Relaxed point defects in Ti5Sn2N3 (R-3m)

Each is one defect in a periodic cell, named by the atoms that it adds and removes. Nearby atoms may have rearranged, and its site needn't be the most stable one. Unless it was free, the lattice is the bulk crystal's, which may come from another functional.

Si in place of one N atom (N26SiSn18Ti45), relaxed in r2SCAN:
90
Lattice="-3.0861 3.5635 16.1221 -7.7153 -4.4544 16.1221 -1.5431 -0.8909 32.2441" pbc="T T T"
Ti -3.076 -1.776 6.931
Ti -1.543 0.883 6.928
N -1.543 -0.891 8.05
Sn -3.061 -1.768 11.555
Sn -1.543 0.862 11.555
Ti -4.635 -2.676 13.816
Ti -3.096 0.001 13.838
N -6.174 -3.565 14.901
N -4.632 -0.893 14.903
N -1.541 -0.89 14.906
N -3.084 1.785 14.905
Ti -3.086 -1.782 16.122
N -4.631 -2.674 17.338
N -3.083 0.001 17.341
Ti -6.177 -3.566 18.406
Ti -4.625 -0.881 18.406
Ti -1.537 -0.888 18.428
Ti -3.083 1.782 18.428
Sn -7.718 -4.456 20.738
Sn -6.147 -1.797 20.689
Sn -3.111 -1.796 20.689
Sn -4.632 0.891 20.736
Ti -6.155 -3.554 23.046
Ti -7.539 -0.992 22.988
Ti -1.716 -0.991 22.988
Ti -4.628 -0.907 23.044
Ti -3.093 1.786 23.05
N -7.689 -2.717 24.183
N -4.629 -2.673 24.195
N -6.121 0 24.183
N -3.137 0 24.183
Ti -7.732 -4.464 25.32
Ti -6.165 -1.786 25.316
Ti -3.096 -1.788 25.313
Ti -4.631 0.907 25.322
Sn -6.17 -3.562 27.628
Sn -7.712 -0.893 27.618
Sn -4.627 -0.891 27.63
Sn -1.544 -0.892 27.617
Sn -3.111 1.797 27.677
Ti -9.261 -1.778 29.941
Ti -6.175 -1.782 29.938
Ti -3.086 -1.782 29.939
Ti -7.711 -4.452 29.96
Ti -4.633 0.881 29.96
N -7.718 -2.67 31.026
N -4.628 -2.672 31.023
N -6.175 -0.001 31.025
N -3.082 0 31.027
Ti -6.17 -3.562 32.243
Ti -7.715 -0.892 32.233
Ti -4.626 -0.897 32.244
Ti -1.546 -0.892 32.245
Ti -9.259 -3.562 32.256
N -7.713 -4.453 33.465
N -9.255 -1.784 33.462
N -6.174 -1.785 33.461
N -3.087 -1.782 33.465
N -4.627 0.893 33.463
Ti -7.713 -2.677 34.547
Ti -4.629 -2.673 34.549
Ti -6.162 -0.001 34.528
Ti -3.084 0.003 34.551
Sn -7.716 -0.862 36.811
Sn -9.262 -3.561 36.87
Sn -6.171 -3.563 36.871
Sn -4.631 -0.893 36.858
Ti -7.714 -2.469 39.11
Ti -6.185 0.009 39.166
Si -7.715 -4.454 40.305
N -9.284 -1.737 40.305
N -6.146 -1.738 40.305
N -4.655 0.847 40.305
Ti -7.716 -0.883 41.438
Ti -4.616 -0.9 41.444
Ti -9.435 -3.463 41.501
Ti -5.999 -3.463 41.501
Sn -7.716 -2.668 43.74
Sn -6.171 0.002 43.752
Ti -9.256 -3.568 46.063
Ti -7.717 -0.894 46.06
N -9.258 -1.786 47.148
Ti -10.801 -2.673 48.378
Ti -7.716 -2.672 48.355
Ti -6.176 0.006 48.366
N -9.259 -3.56 49.584
N -7.719 -0.891 49.583
Ti -9.261 -1.777 50.669
Sn -10.801 -2.677 52.992
Ti -10.802 -2.876 57.623
